Relaxed structures from a DFT study of an adlayer of C6H6 on W(110)

They can include metastable forms and reference structures, such as a clean host or a free molecule. Learned potentials proposed many of the starting structures, and made any amorphous part.

A slab (C6H6W100), relaxed in rev-vdW-DF2 with the first 50 atoms held:
112
Lattice="13.7347 0 0 -4.5782 12.9492 0 0 0 25" pbc="T T F"
W 0 0 6
W 2.747 0 6
W 5.494 0 6
W 8.241 0 6
W 10.988 0 6
W -0.916 2.59 6
W 1.831 2.59 6
W 4.578 2.59 6
W 7.325 2.59 6
W 10.072 2.59 6
W -1.831 5.18 6
W 0.916 5.18 6
W 3.663 5.18 6
W 6.41 5.18 6
W 9.156 5.18 6
W -2.747 7.769 6
W 0 7.769 6
W 2.747 7.769 6
W 5.494 7.769 6
W 8.241 7.769 6
W -3.663 10.359 6
W -0.916 10.359 6
W 1.831 10.359 6
W 4.578 10.359 6
W 7.325 10.359 6
W 0.916 1.295 8.243
W 3.663 1.295 8.243
W 6.41 1.295 8.243
W 9.157 1.295 8.243
W 11.903 1.295 8.243
W 0 3.885 8.243
W 2.747 3.885 8.243
W 5.494 3.885 8.243
W 8.241 3.885 8.243
W 10.988 3.885 8.243
W -0.916 6.475 8.243
W 1.831 6.475 8.243
W 4.578 6.475 8.243
W 7.325 6.475 8.243
W 10.072 6.475 8.243
W -1.831 9.064 8.243
W 0.916 9.064 8.243
W 3.663 9.064 8.243
W 6.409 9.064 8.243
W 9.157 9.064 8.243
W -2.747 11.654 8.243
W 0 11.654 8.243
W 2.747 11.654 8.243
W 5.494 11.654 8.243
W 8.241 11.654 8.243
W 0.003 -0.001 10.489
W 5.493 -0.001 10.487
W 8.244 0 10.492
W -0.908 2.588 10.492
W 1.836 2.587 10.484
W 4.581 2.591 10.483
W 7.326 2.59 10.49
W 10.073 2.587 10.492
W 0.902 5.182 10.489
W 3.648 5.19 10.497
W 6.41 5.177 10.483
W 9.157 5.181 10.486
W 11.9 5.17 10.473
W -2.737 7.762 10.495
W 0.006 7.765 10.484
W 2.741 7.781 10.489
W 5.498 7.766 10.484
W 8.243 7.77 10.484
W -3.661 10.358 10.482
W -0.906 10.352 10.495
W 1.839 10.366 10.473
W 4.583 10.353 10.492
W 7.327 10.357 10.489
W -1.831 12.947 10.484
W 6.412 12.948 10.492
W 0.01 3.862 12.638
W 2.762 3.858 12.641
W 10.981 3.877 12.636
W 4.609 6.469 12.641
W 10.054 6.467 12.642
W 3.688 9.062 12.638
W 0.001 11.674 12.642
W 2.752 11.663 12.636
W 0.922 1.284 12.656
W 3.67 1.294 12.657
W 6.416 1.302 12.656
W 9.162 1.291 12.669
W 11.903 1.285 12.66
W 5.501 3.88 12.654
W 8.237 3.876 12.656
W -0.917 6.463 12.733
W 7.329 6.468 12.657
W -1.867 9.09 12.665
W 0.927 9.07 12.733
W 6.422 9.062 12.656
W 9.161 9.057 12.653
W -2.738 11.653 12.653
W 5.503 11.659 12.66
W 8.245 11.652 12.655
W 1.866 6.45 12.787
C -0.693 8.26 14.648
C 0.32 6.016 14.925
C -0.861 6.827 14.923
C 1.76 8.054 14.924
H -1.577 8.884 14.927
C 0.602 8.896 14.923
C 1.655 6.6 14.974
H 0.229 4.977 15.263
H 2.709 8.487 15.262
H -1.764 6.47 15.421
H 0.637 9.867 15.42
H 2.44 6.046 15.494

A slab (C6H6W100), relaxed in rev-vdW-DF2 with the first 50 atoms held:
112
Lattice="13.7347 0 0 -4.5782 12.9492 0 0 0 25" pbc="T T F"
W 0 0 6
W 2.747 0 6
W 5.494 0 6
W 8.241 0 6
W 10.988 0 6
W -0.916 2.59 6
W 1.831 2.59 6
W 4.578 2.59 6
W 7.325 2.59 6
W 10.072 2.59 6
W -1.831 5.18 6
W 0.916 5.18 6
W 3.663 5.18 6
W 6.41 5.18 6
W 9.156 5.18 6
W -2.747 7.769 6
W 0 7.769 6
W 2.747 7.769 6
W 5.494 7.769 6
W 8.241 7.769 6
W -3.663 10.359 6
W -0.916 10.359 6
W 1.831 10.359 6
W 4.578 10.359 6
W 7.325 10.359 6
W 0.916 1.295 8.243
W 3.663 1.295 8.243
W 6.41 1.295 8.243
W 9.157 1.295 8.243
W 11.903 1.295 8.243
W 0 3.885 8.243
W 2.747 3.885 8.243
W 5.494 3.885 8.243
W 8.241 3.885 8.243
W 10.988 3.885 8.243
W -0.916 6.475 8.243
W 1.831 6.475 8.243
W 4.578 6.475 8.243
W 7.325 6.475 8.243
W 10.072 6.475 8.243
W -1.831 9.064 8.243
W 0.916 9.064 8.243
W 3.663 9.064 8.243
W 6.409 9.064 8.243
W 9.157 9.064 8.243
W -2.747 11.654 8.243
W 0 11.654 8.243
W 2.747 11.654 8.243
W 5.494 11.654 8.243
W 8.241 11.654 8.243
W 0.002 -0.001 10.492
W 2.749 -0.001 10.489
W 5.494 -0.001 10.483
W 8.239 0 10.486
W 10.991 0 10.491
W -0.914 2.588 10.492
W 1.838 2.588 10.492
W 4.583 2.588 10.485
W 7.328 2.592 10.483
W 10.072 2.59 10.49
W -1.831 5.182 10.487
W 0.912 5.171 10.473
W 3.649 5.182 10.489
W 6.395 5.191 10.497
W 9.156 5.177 10.483
W -2.745 7.771 10.484
W 0.01 7.763 10.494
W 2.752 7.765 10.484
W 5.487 7.782 10.49
W 8.245 7.766 10.485
W -3.661 10.358 10.489
W -0.915 10.359 10.482
W 1.841 10.353 10.494
W 4.586 10.367 10.473
W 7.33 10.354 10.492
W -0.006 3.878 12.637
W 2.756 3.863 12.637
W 5.508 3.859 12.641
W -0.933 6.469 12.642
W 7.355 6.47 12.641
W 6.435 9.064 12.638
W 2.748 11.677 12.641
W 5.5 11.665 12.635
W 0.914 1.286 12.66
W 3.668 1.285 12.656
W 6.416 1.296 12.657
W 9.163 1.303 12.655
W 11.909 1.292 12.669
W 8.248 3.881 12.654
W 10.984 3.877 12.656
W 1.832 6.464 12.733
W 10.075 6.469 12.657
W -1.827 9.058 12.653
W 0.881 9.095 12.663
W 3.672 9.074 12.732
W 9.169 9.063 12.656
W -2.743 11.652 12.655
W 0.009 11.655 12.653
W 8.25 11.659 12.66
W 4.611 6.452 12.788
C 2.065 8.291 14.642
C 3.071 6.047 14.934
C 1.893 6.859 14.92
C 4.516 8.081 14.919
H 1.182 8.919 14.919
C 3.359 8.924 14.923
C 4.407 6.627 14.976
H 2.979 5.01 15.278
H 5.467 8.512 15.254
H 0.99 6.51 15.423
H 3.397 9.898 15.412
H 5.192 6.073 15.496

A slab (C6H6W100), relaxed in rev-vdW-DF2 with the first 50 atoms held:
112
Lattice="13.7347 0 0 -4.5782 12.9492 0 0 0 25" pbc="T T F"
W 0 0 6
W 2.747 0 6
W 5.494 0 6
W 8.241 0 6
W 10.988 0 6
W -0.916 2.59 6
W 1.831 2.59 6
W 4.578 2.59 6
W 7.325 2.59 6
W 10.072 2.59 6
W -1.831 5.18 6
W 0.916 5.18 6
W 3.663 5.18 6
W 6.41 5.18 6
W 9.156 5.18 6
W -2.747 7.769 6
W 0 7.769 6
W 2.747 7.769 6
W 5.494 7.769 6
W 8.241 7.769 6
W -3.663 10.359 6
W -0.916 10.359 6
W 1.831 10.359 6
W 4.578 10.359 6
W 7.325 10.359 6
W 0.916 1.295 8.243
W 3.663 1.295 8.243
W 6.41 1.295 8.243
W 9.157 1.295 8.243
W 11.903 1.295 8.243
W 0 3.885 8.243
W 2.747 3.885 8.243
W 5.494 3.885 8.243
W 8.241 3.885 8.243
W 10.988 3.885 8.243
W -0.916 6.475 8.243
W 1.831 6.475 8.243
W 4.578 6.475 8.243
W 7.325 6.475 8.243
W 10.072 6.475 8.243
W -1.831 9.064 8.243
W 0.916 9.064 8.243
W 3.663 9.064 8.243
W 6.409 9.064 8.243
W 9.157 9.064 8.243
W -2.747 11.654 8.243
W 0 11.654 8.243
W 2.747 11.654 8.243
W 5.494 11.654 8.243
W 8.241 11.654 8.243
W 2.751 0.001 10.483
W 10.993 0.017 10.466
W -0.908 2.595 10.485
W 1.837 2.587 10.49
W 4.587 2.583 10.493
W 7.325 2.587 10.495
W 10.069 2.607 10.477
W -1.833 5.181 10.492
W 0.917 5.178 10.492
W 3.669 5.174 10.489
W 6.41 5.18 10.493
W 9.15 5.185 10.489
W -0.007 7.764 10.485
W 2.75 7.752 10.477
W 5.494 7.772 10.495
W 8.232 7.777 10.493
W 10.981 7.772 10.49
W 1.826 10.342 10.466
W -0.923 10.363 10.479
W 4.557 10.362 10.505
W 7.305 10.37 10.503
W 10.068 10.358 10.482
W -4.571 12.946 10.479
W 0.936 12.939 10.503
W 3.684 12.947 10.505
W 9.177 1.332 12.648
W 11.955 1.323 12.606
W 10.987 3.902 12.649
W 1.832 6.457 12.649
W 0.864 9.036 12.605
W 3.642 9.027 12.648
W -0.029 11.631 12.643
W 8.269 11.677 12.644
W 0.936 1.298 12.656
W 3.668 1.282 12.655
W 6.39 1.287 12.678
W 0.005 3.895 12.667
W 2.751 3.877 12.657
W 5.5 3.873 12.663
W 8.238 3.897 12.657
W -0.92 6.464 12.667
W 4.581 6.462 12.657
W 7.319 6.486 12.663
W 10.068 6.482 12.657
W -1.851 9.061 12.656
W 6.429 9.072 12.678
W 9.151 9.077 12.655
W -2.747 11.654 12.659
W 2.676 11.608 12.772
W 5.564 11.7 12.774
C 9.22 0.017 14.658
C 3.591 10.347 14.659
C 5.057 10.538 14.82
C 3.175 12.776 14.812
H 9.603 1.013 14.969
H 3.208 9.351 14.97
C 2.69 11.445 14.996
C 5.542 11.868 15
H 7.171 0.66 15.231
H 5.639 9.705 15.239
H 1.727 11.252 15.468
H 6.504 12.062 15.471

A slab (C6H6W100), relaxed in rev-vdW-DF2 with the first 50 atoms held:
112
Lattice="13.7347 0 0 -4.5782 12.9492 0 0 0 25" pbc="T T F"
W 0 0 6
W 2.747 0 6
W 5.494 0 6
W 8.241 0 6
W 10.988 0 6
W -0.916 2.59 6
W 1.831 2.59 6
W 4.578 2.59 6
W 7.325 2.59 6
W 10.072 2.59 6
W -1.831 5.18 6
W 0.916 5.18 6
W 3.663 5.18 6
W 6.41 5.18 6
W 9.156 5.18 6
W -2.747 7.769 6
W 0 7.769 6
W 2.747 7.769 6
W 5.494 7.769 6
W 8.241 7.769 6
W -3.663 10.359 6
W -0.916 10.359 6
W 1.831 10.359 6
W 4.578 10.359 6
W 7.325 10.359 6
W 0.916 1.295 8.243
W 3.663 1.295 8.243
W 6.41 1.295 8.243
W 9.157 1.295 8.243
W 11.903 1.295 8.243
W 0 3.885 8.243
W 2.747 3.885 8.243
W 5.494 3.885 8.243
W 8.241 3.885 8.243
W 10.988 3.885 8.243
W -0.916 6.475 8.243
W 1.831 6.475 8.243
W 4.578 6.475 8.243
W 7.325 6.475 8.243
W 10.072 6.475 8.243
W -1.831 9.064 8.243
W 0.916 9.064 8.243
W 3.663 9.064 8.243
W 6.409 9.064 8.243
W 9.157 9.064 8.243
W -2.747 11.654 8.243
W 0 11.654 8.243
W 2.747 11.654 8.243
W 5.494 11.654 8.243
W 8.241 11.654 8.243
W 5.491 0.005 10.487
W 8.237 0.002 10.491
W 10.986 0 10.49
W 1.817 2.598 10.495
W 4.566 2.598 10.487
W 7.319 2.591 10.487
W 10.067 2.593 10.488
W 12.815 2.587 10.478
W -1.82 5.17 10.495
W 0.915 5.18 10.487
W 3.65 5.19 10.496
W 6.412 5.178 10.479
W 9.152 5.183 10.479
W -2.737 7.762 10.487
W 0.013 7.762 10.496
W 2.749 7.774 10.479
W 5.497 7.767 10.488
W 8.245 7.769 10.487
W -3.661 10.355 10.487
W -0.92 10.362 10.479
W 1.826 10.362 10.488
W 4.578 10.361 10.49
W 7.327 10.358 10.491
W -4.575 12.947 10.488
W -1.829 12.947 10.479
W 0.914 1.241 12.624
W 3.655 1.289 12.643
W 11.889 1.278 12.64
W 5.497 3.894 12.643
W 10.935 3.867 12.624
W 4.628 6.494 12.625
W 10.066 6.467 12.643
W -1.826 9.072 12.644
W 0.914 9.12 12.625
W 3.673 9.083 12.64
W 6.408 1.296 12.657
W 9.143 1.285 12.656
W 2.756 3.878 12.701
W 8.228 3.883 12.657
W -0.928 6.483 12.701
W 7.335 6.478 12.657
W 6.42 9.076 12.656
W 9.155 9.065 12.657
W -2.747 11.643 12.657
W 8.233 11.64 12.656
W -0.003 11.667 12.657
W 2.751 11.67 12.656
W 5.492 11.655 12.672
W -0.025 3.853 12.768
W 1.853 6.507 12.769
C 1.505 3.864 14.832
C 2.347 5.054 14.832
C -0.522 5.299 14.832
C 0.32 6.489 14.833
C 0.069 3.986 14.974
C 1.756 6.368 14.975
H 1.943 2.934 15.202
H 3.369 4.948 15.204
H -1.545 5.404 15.202
H -0.119 7.418 15.204
H -0.479 3.212 15.509
H 2.303 7.14 15.514

A slab (C12H12W100), relaxed in rev-vdW-DF2 with the first 50 atoms held:
124
Lattice="13.7347 0 0 -4.5782 12.9492 0 0 0 25" pbc="T T F"
W 0 0 6
W 2.747 0 6
W 5.494 0 6
W 8.241 0 6
W 10.988 0 6
W -0.916 2.59 6
W 1.831 2.59 6
W 4.578 2.59 6
W 7.325 2.59 6
W 10.072 2.59 6
W -1.831 5.18 6
W 0.916 5.18 6
W 3.663 5.18 6
W 6.41 5.18 6
W 9.156 5.18 6
W -2.747 7.769 6
W 0 7.769 6
W 2.747 7.769 6
W 5.494 7.769 6
W 8.241 7.769 6
W -3.663 10.359 6
W -0.916 10.359 6
W 1.831 10.359 6
W 4.578 10.359 6
W 7.325 10.359 6
W 0.916 1.295 8.243
W 3.663 1.295 8.243
W 6.41 1.295 8.243
W 9.157 1.295 8.243
W 11.903 1.295 8.243
W 0 3.885 8.243
W 2.747 3.885 8.243
W 5.494 3.885 8.243
W 8.241 3.885 8.243
W 10.988 3.885 8.243
W -0.916 6.475 8.243
W 1.831 6.475 8.243
W 4.578 6.475 8.243
W 7.325 6.475 8.243
W 10.072 6.475 8.243
W -1.831 9.064 8.243
W 0.916 9.064 8.243
W 3.663 9.064 8.243
W 6.409 9.064 8.243
W 9.157 9.064 8.243
W -2.747 11.654 8.243
W 0 11.654 8.243
W 2.747 11.654 8.243
W 5.494 11.654 8.243
W 8.241 11.654 8.243
W 2.747 0 10.5
W 5.498 0.004 10.47
W 10.986 0.005 10.495
W -0.906 2.577 10.49
W 1.826 2.589 10.482
W 4.572 2.596 10.487
W 7.328 2.589 10.485
W 10.071 2.593 10.489
W -1.81 5.167 10.502
W 0.933 5.175 10.487
W 3.667 5.187 10.467
W 6.411 5.178 10.489
W 9.158 5.182 10.486
W -0.017 7.774 10.486
W 2.725 7.782 10.502
W 5.493 7.767 10.486
W 8.24 7.771 10.489
W 10.984 7.762 10.467
W -3.656 10.353 10.487
W -0.91 10.36 10.482
W 1.822 10.372 10.49
W 4.58 10.356 10.489
W 7.323 10.361 10.485
W 3.665 12.944 10.494
W 9.152 12.945 10.47
W 3.706 1.297 12.643
W 6.415 1.313 12.635
W 11.884 1.294 12.64
W 5.524 3.901 12.642
W 10.955 3.882 12.647
W -0.918 6.479 12.627
W 1.834 6.47 12.628
W 4.595 6.478 12.635
W 10.056 6.472 12.635
W 9.127 9.049 12.642
W 3.696 9.067 12.647
W 8.236 11.636 12.635
W -2.79 11.652 12.644
W 2.767 11.655 12.64
W 0.909 1.288 12.737
W 9.154 1.301 12.663
W 2.764 3.891 12.733
W 8.244 3.888 12.673
W 7.326 6.475 12.662
W -1.846 9.058 12.733
W 6.407 9.061 12.673
W 5.496 11.649 12.663
W 0.007 11.661 12.737
W -0.027 3.901 12.795
W 0.943 9.048 12.795
C 2.577 2.148 14.647
C -1.659 10.802 14.648
C 1.282 1.501 14.916
H 3.47 1.541 14.924
C 0.118 2.343 14.921
C 2.736 3.578 14.927
C 1.551 4.385 14.899
C -0.629 8.567 14.899
C -1.816 9.371 14.928
C 0.8 10.612 14.92
H -2.553 11.407 14.926
C -0.365 11.451 14.916
C 0.214 3.797 14.973
C 0.707 9.157 14.973
H 1.642 5.429 15.226
H -0.718 7.522 15.226
H 12.911 1.907 15.273
H 1.742 11.048 15.271
H 3.639 3.947 15.416
H -2.717 9 15.417
H 1.25 0.56 15.466
H -0.563 4.341 15.514
H 1.485 8.614 15.515
H -0.334 12.393 15.465

A slab (C12H12W100), relaxed in rev-vdW-DF2 with the first 50 atoms held:
124
Lattice="13.7347 0 0 -4.5782 12.9492 0 0 0 25" pbc="T T F"
W 0 0 6
W 2.747 0 6
W 5.494 0 6
W 8.241 0 6
W 10.988 0 6
W -0.916 2.59 6
W 1.831 2.59 6
W 4.578 2.59 6
W 7.325 2.59 6
W 10.072 2.59 6
W -1.831 5.18 6
W 0.916 5.18 6
W 3.663 5.18 6
W 6.41 5.18 6
W 9.156 5.18 6
W -2.747 7.769 6
W 0 7.769 6
W 2.747 7.769 6
W 5.494 7.769 6
W 8.241 7.769 6
W -3.663 10.359 6
W -0.916 10.359 6
W 1.831 10.359 6
W 4.578 10.359 6
W 7.325 10.359 6
W 0.916 1.295 8.243
W 3.663 1.295 8.243
W 6.41 1.295 8.243
W 9.157 1.295 8.243
W 11.903 1.295 8.243
W 0 3.885 8.243
W 2.747 3.885 8.243
W 5.494 3.885 8.243
W 8.241 3.885 8.243
W 10.988 3.885 8.243
W -0.916 6.475 8.243
W 1.831 6.475 8.243
W 4.578 6.475 8.243
W 7.325 6.475 8.243
W 10.072 6.475 8.243
W -1.831 9.064 8.243
W 0.916 9.064 8.243
W 3.663 9.064 8.243
W 6.409 9.064 8.243
W 9.157 9.064 8.243
W -2.747 11.654 8.243
W 0 11.654 8.243
W 2.747 11.654 8.243
W 5.494 11.654 8.243
W 8.241 11.654 8.243
W 0.002 0.001 10.485
W 2.745 0.001 10.482
W 8.247 0.008 10.475
W 1.833 2.589 10.482
W 4.577 2.589 10.485
W 7.32 2.595 10.492
W 10.066 2.582 10.475
W 12.812 2.593 10.498
W 0.91 5.187 10.5
W 3.666 5.177 10.48
W 6.409 5.185 10.479
W 9.163 5.166 10.489
W 11.897 5.178 10.482
W -2.73 7.767 10.49
W 0 7.769 10.462
W 2.73 7.772 10.49
W 5.479 7.783 10.491
W 8.255 7.756 10.491
W -0.91 10.352 10.5
W 1.837 10.361 10.482
W 4.572 10.373 10.489
W 7.326 10.354 10.479
W 10.069 10.362 10.48
W 0.923 12.946 10.498
W 6.415 12.944 10.492
W 6.398 1.31 12.65
W 9.157 1.295 12.623
W 11.915 1.28 12.65
W 8.224 3.893 12.639
W 1.865 6.458 12.635
W 4.593 6.452 12.642
W 7.303 6.475 12.642
W -1.865 9.081 12.635
W 6.431 9.064 12.642
W 9.141 9.087 12.642
W 5.511 11.646 12.639
W 0.913 1.294 12.658
W 3.665 1.296 12.658
W 0.043 3.858 12.669
W 2.748 3.88 12.655
W 5.49 3.884 12.662
W 10.98 3.875 12.742
W -0.92 6.479 12.719
W 0.92 9.06 12.719
W -2.748 11.659 12.655
W -0.043 11.681 12.669
W 2.755 11.663 12.742
W 8.245 11.655 12.662
W 10.042 6.495 12.79
W 3.692 9.044 12.79
C -1.111 4.722 14.638
C 1.111 10.817 14.637
H -0.221 4.105 14.918
C 11.337 4.074 14.925
C 10.17 4.907 14.928
C -0.948 6.158 14.906
C -2.142 6.958 14.888
C 2.141 8.581 14.888
C 0.948 9.38 14.906
C 3.564 10.631 14.928
H 0.221 11.434 14.918
C 2.398 11.464 14.925
C 10.261 6.363 14.971
C 3.473 9.176 14.971
H 2.068 7.537 15.222
H -2.069 8.001 15.222
H 9.227 4.47 15.276
H 4.508 11.068 15.276
H 11.317 3.111 15.437
H -0.063 6.512 15.438
H 0.063 9.027 15.438
H 2.418 12.427 15.437
H 9.483 6.912 15.504
H 4.252 8.626 15.504

A slab (C12H12W100), relaxed in rev-vdW-DF2 with the first 50 atoms held:
124
Lattice="13.7347 0 0 -4.5782 12.9492 0 0 0 25" pbc="T T F"
W 0 0 6
W 2.747 0 6
W 5.494 0 6
W 8.241 0 6
W 10.988 0 6
W -0.916 2.59 6
W 1.831 2.59 6
W 4.578 2.59 6
W 7.325 2.59 6
W 10.072 2.59 6
W -1.831 5.18 6
W 0.916 5.18 6
W 3.663 5.18 6
W 6.41 5.18 6
W 9.156 5.18 6
W -2.747 7.769 6
W 0 7.769 6
W 2.747 7.769 6
W 5.494 7.769 6
W 8.241 7.769 6
W -3.663 10.359 6
W -0.916 10.359 6
W 1.831 10.359 6
W 4.578 10.359 6
W 7.325 10.359 6
W 0.916 1.295 8.243
W 3.663 1.295 8.243
W 6.41 1.295 8.243
W 9.157 1.295 8.243
W 11.903 1.295 8.243
W 0 3.885 8.243
W 2.747 3.885 8.243
W 5.494 3.885 8.243
W 8.241 3.885 8.243
W 10.988 3.885 8.243
W -0.916 6.475 8.243
W 1.831 6.475 8.243
W 4.578 6.475 8.243
W 7.325 6.475 8.243
W 10.072 6.475 8.243
W -1.831 9.064 8.243
W 0.916 9.064 8.243
W 3.663 9.064 8.243
W 6.409 9.064 8.243
W 9.157 9.064 8.243
W -2.747 11.654 8.243
W 0 11.654 8.243
W 2.747 11.654 8.243
W 5.494 11.654 8.243
W 8.241 11.654 8.243
W 2.752 0.001 10.486
W 10.982 0.009 10.486
W -0.909 2.582 10.486
W 1.833 2.587 10.492
W 4.58 2.588 10.485
W 7.342 2.581 10.501
W 10.083 2.594 10.47
W 0.918 5.175 10.487
W 3.665 5.18 10.488
W 6.408 5.17 10.469
W 9.144 5.183 10.489
W 11.893 5.191 10.499
W 0.006 7.762 10.487
W 2.757 7.768 10.486
W 5.505 7.759 10.486
W 8.246 7.767 10.479
W 10.982 7.781 10.491
W 1.831 10.349 10.474
W -3.656 10.361 10.466
W -0.911 10.354 10.492
W 4.569 10.362 10.486
W 7.321 10.363 10.5
W -4.575 12.944 10.481
W 0.927 12.941 10.499
W 3.671 12.944 10.486
W 11.936 1.292 12.637
W 5.492 3.875 12.634
W 8.261 3.879 12.631
W 11.008 3.871 12.624
W 4.562 6.456 12.644
W 3.674 9.035 12.634
W -1.812 9.053 12.639
W 0.919 9.052 12.637
W 6.388 9.06 12.644
W -0.007 11.65 12.649
W -2.737 11.659 12.636
W 8.277 11.669 12.629
W 0.934 1.302 12.661
W 3.671 1.283 12.67
W 6.369 1.315 12.671
W 9.17 1.296 12.739
W 0.018 3.884 12.662
W 2.744 3.871 12.661
W -0.881 6.463 12.655
W 1.834 6.456 12.665
W 7.324 6.465 12.736
W 9.177 9.066 12.732
W 2.751 11.639 12.737
W 10.106 6.452 12.794
W 5.54 11.632 12.79
C 7.551 0.494 14.641
C 7.535 8.251 14.637
C 10.005 0.288 14.911
H 6.664 1.119 14.917
C 8.844 1.131 14.922
C 8.559 6.015 14.912
C 7.37 6.819 14.92
C 9.989 8.06 14.923
H 6.641 8.866 14.905
C 8.825 8.898 14.916
C 3.983 11.201 14.925
C 2.803 12.011 14.924
C 9.892 6.606 14.979
C 5.322 11.782 14.975
H 10.953 0.721 15.25
H 8.473 4.975 15.25
H -2.801 8.498 15.266
H 3.889 10.162 15.262
H 8.877 2.091 15.438
H 6.474 6.46 15.428
H 8.854 9.864 15.423
H 1.899 11.659 15.424
H 10.676 6.058 15.506
H 6.096 11.243 15.528

A slab (C12H12W100), relaxed in rev-vdW-DF2 with the first 50 atoms held:
124
Lattice="13.7347 0 0 -4.5782 12.9492 0 0 0 25" pbc="T T F"
W 0 0 6
W 2.747 0 6
W 5.494 0 6
W 8.241 0 6
W 10.988 0 6
W -0.916 2.59 6
W 1.831 2.59 6
W 4.578 2.59 6
W 7.325 2.59 6
W 10.072 2.59 6
W -1.831 5.18 6
W 0.916 5.18 6
W 3.663 5.18 6
W 6.41 5.18 6
W 9.156 5.18 6
W -2.747 7.769 6
W 0 7.769 6
W 2.747 7.769 6
W 5.494 7.769 6
W 8.241 7.769 6
W -3.663 10.359 6
W -0.916 10.359 6
W 1.831 10.359 6
W 4.578 10.359 6
W 7.325 10.359 6
W 0.916 1.295 8.243
W 3.663 1.295 8.243
W 6.41 1.295 8.243
W 9.157 1.295 8.243
W 11.903 1.295 8.243
W 0 3.885 8.243
W 2.747 3.885 8.243
W 5.494 3.885 8.243
W 8.241 3.885 8.243
W 10.988 3.885 8.243
W -0.916 6.475 8.243
W 1.831 6.475 8.243
W 4.578 6.475 8.243
W 7.325 6.475 8.243
W 10.072 6.475 8.243
W -1.831 9.064 8.243
W 0.916 9.064 8.243
W 3.663 9.064 8.243
W 6.409 9.064 8.243
W 9.157 9.064 8.243
W -2.747 11.654 8.243
W 0 11.654 8.243
W 2.747 11.654 8.243
W 5.494 11.654 8.243
W 8.241 11.654 8.243
W 2.746 0 10.483
W 10.982 0.011 10.49
W -0.908 2.582 10.489
W 1.835 2.589 10.484
W 4.579 2.59 10.483
W 7.336 2.582 10.498
W 10.086 2.595 10.479
W 0.903 5.188 10.5
W 3.664 5.176 10.484
W 6.41 5.18 10.483
W 9.152 5.171 10.474
W 11.891 5.181 10.492
W -2.742 7.766 10.482
W -0.005 7.781 10.492
W 2.757 7.765 10.489
W 5.5 7.769 10.48
W 8.252 7.765 10.489
W 1.831 10.345 10.479
W -3.654 10.35 10.489
W -0.909 10.366 10.473
W 4.566 10.361 10.49
W 7.311 10.37 10.491
W -4.576 12.943 10.48
W 0.926 12.942 10.498
W 3.669 12.945 10.484
W 11.934 1.284 12.639
W 0.027 3.862 12.649
W 8.235 3.897 12.631
W 11.002 3.874 12.628
W 1.862 6.457 12.649
W 7.312 6.468 12.644
W 3.683 9.039 12.639
W 6.428 9.031 12.642
W 0.931 9.054 12.628
W 8.278 11.648 12.642
W -2.744 11.669 12.644
W -0.013 11.655 12.631
W 0.933 1.294 12.662
W 3.67 1.298 12.656
W 6.373 1.32 12.673
W 9.171 1.3 12.737
W 2.758 3.877 12.66
W 5.494 3.876 12.657
W 4.585 6.458 12.662
W 10.072 6.467 12.736
W -1.824 9.068 12.735
W 9.129 9.084 12.662
W 2.747 11.639 12.737
W -0.88 6.45 12.796
W 5.528 11.63 12.789
C 7.543 0.492 14.64
C 10.293 8.261 14.646
C 9.997 0.287 14.916
H 6.658 1.118 14.919
C 8.836 1.13 14.921
C 11.305 6.018 14.916
C 10.122 6.829 14.922
C -0.989 8.055 14.914
C -2.148 8.9 14.921
H 9.407 8.887 14.918
C 3.977 11.198 14.915
C 2.796 12.01 14.921
C -1.094 6.601 14.981
C 5.315 11.781 14.972
H 11.216 4.976 15.249
H -0.037 8.486 15.248
H 10.946 0.718 15.255
H 3.888 10.159 15.254
H 8.866 2.094 15.431
H 9.221 6.476 15.425
H -2.115 9.867 15.425
H 1.897 11.66 15.431
H -0.314 6.049 15.507
H 6.093 11.231 15.506
